Relaxed structures: Fm-3m Pt(110) on Pnma YScO3(001)

4 cells of Pt(110) on 1 of YScO3(001), with [1-10] along [100]; the film is strained by +2.7% and +0.2% in the plane and −1.4% along its normal. The learned potential PET-MAD placed the film on the substrate, for up to three pairs of terminations. DFT then relaxed up to 6 Å on each side of the interface, with the rest of the substrate held and the rest of the film rigid, and the same atoms of each slab alone.

The interface (O42Pt36Sc14Y14), relaxed in r2SCAN+rVV10:
106
Lattice="5.7148 0 0 0 7.8883 0 0 0 44.8" pbc="T T F"
O 2.092 0.181 7.209
O 2.09 3.762 7.206
O 0.326 5.915 7.475
Y 3.076 1.974 7.946
Sc 0.224 3.983 7.99
Y 2.609 5.918 7.978
Sc 0.224 7.848 7.995
O 5.346 1.972 8.242
O 4.062 4.486 9.062
O 4.067 7.343 9.065
O 1.082 4.363 9.753
O 1.086 7.458 9.752
O 2.532 1.971 10.021
Y 5.357 5.912 10.531
Sc 2.9 3.961 10.697
Sc 2.902 7.87 10.698
Y 0.382 1.973 10.808
O 3.196 5.916 11.399
O 4.611 0.572 11.737
O 4.612 3.376 11.737
O 1.756 0.532 12.37
O 1.756 3.413 12.37
O 0.326 5.916 12.693
Y 3.221 1.972 13.292
Sc 0 0 13.395
Sc 0 3.944 13.395
Y 2.494 5.916 13.498
O 5.389 1.972 14.097
O 3.959 4.476 14.42
O 3.959 7.357 14.42
O 1.102 4.476 15.078
O 1.102 7.357 15.078
O 2.531 1.972 15.401
Y 5.351 5.916 16.001
Sc 2.857 0 16.104
Sc 2.857 3.944 16.104
Y 0.364 1.972 16.206
O 3.183 5.916 16.806
O 4.613 0.532 17.129
O 4.613 3.413 17.129
O 1.756 0.532 17.787
O 1.756 3.413 17.787
O 0.326 5.916 18.11
Y 3.221 1.972 18.709
Sc 0 0 18.812
Sc 0 3.944 18.812
Y 2.494 5.916 18.914
O 5.389 1.972 19.514
O 3.959 4.476 19.837
O 3.959 7.357 19.837
O 1.157 4.493 20.462
O 1.157 7.34 20.462
O 2.545 1.972 20.86
Y 5.341 5.917 21.409
Sc 2.864 0.013 21.516
Sc 2.864 3.933 21.517
Y 0.363 1.973 21.633
O 3.136 5.917 22.234
O 4.79 0.254 22.301
O 4.79 3.692 22.301
O 1.748 0.53 23.269
O 1.746 3.411 23.266
O 0.327 5.918 23.708
Sc 5.589 0.038 24.107
Sc 5.59 3.909 24.107
Y 2.48 5.921 24.262
O 5.159 1.974 24.409
Y 2.938 1.974 24.564
O 3.712 4.212 24.941
O 3.714 7.625 24.946
Pt 1.057 0.019 26.905
Pt 1.056 3.959 26.904
Pt 3.93 3.988 26.927
Pt 3.93 7.877 26.928
Pt 2.49 1.989 28.085
Pt 5.37 1.989 28.127
Pt 2.468 5.933 28.131
Pt 5.391 5.932 28.147
Pt 3.949 0.015 29.521
Pt 3.949 3.963 29.519
Pt 1.094 0.026 29.614
Pt 1.094 3.951 29.614
Pt 2.545 1.989 30.907
Pt 5.368 1.99 30.921
Pt 2.542 5.934 30.921
Pt 5.372 5.933 30.927
Pt 1.102 0.018 32.303
Pt 3.959 0.018 32.303
Pt 1.102 3.962 32.303
Pt 3.959 3.962 32.303
Pt 2.533 1.991 33.645
Pt 5.391 1.991 33.645
Pt 2.533 5.935 33.645
Pt 5.391 5.935 33.645
Pt 1.106 0.02 35
Pt 3.963 0.02 35
Pt 1.106 3.965 35
Pt 3.963 3.965 35
Pt 2.538 1.992 36.498
Pt 5.396 1.992 36.498
Pt 2.538 5.936 36.498
Pt 5.396 5.936 36.498
Pt 1.113 0.02 37.636
Pt 3.97 0.02 37.636
Pt 1.113 3.964 37.636
Pt 3.97 3.964 37.636

The strained slab of Fm-3m Pt(110) alone (Pt36), relaxed in r2SCAN+rVV10:
36
Lattice="5.7148 0 0 0 7.8883 0 0 0 24" pbc="T T F"
Pt 1.157 0.028 6.688
Pt 4.017 0.027 6.688
Pt 1.159 3.971 6.688
Pt 4.015 3.972 6.688
Pt 2.579 1.997 7.812
Pt 5.436 2 7.813
Pt 2.579 5.944 7.812
Pt 5.436 5.942 7.813
Pt 1.131 0.023 9.317
Pt 3.988 0.023 9.317
Pt 1.131 3.968 9.317
Pt 3.988 3.968 9.317
Pt 2.554 1.995 10.629
Pt 5.412 1.994 10.629
Pt 2.555 5.939 10.629
Pt 5.412 5.939 10.629
Pt 1.127 0.022 12.008
Pt 3.984 0.022 12.008
Pt 1.127 3.966 12.008
Pt 3.984 3.966 12.008
Pt 2.558 1.995 13.349
Pt 5.415 1.995 13.349
Pt 2.558 5.939 13.349
Pt 5.415 5.939 13.349
Pt 1.131 0.024 14.704
Pt 3.988 0.024 14.704
Pt 1.131 3.969 14.704
Pt 3.988 3.969 14.704
Pt 2.563 1.996 16.203
Pt 5.421 1.996 16.203
Pt 2.563 5.94 16.203
Pt 5.421 5.94 16.203
Pt 1.138 0.024 17.341
Pt 3.995 0.024 17.341
Pt 1.138 3.968 17.341
Pt 3.995 3.968 17.341
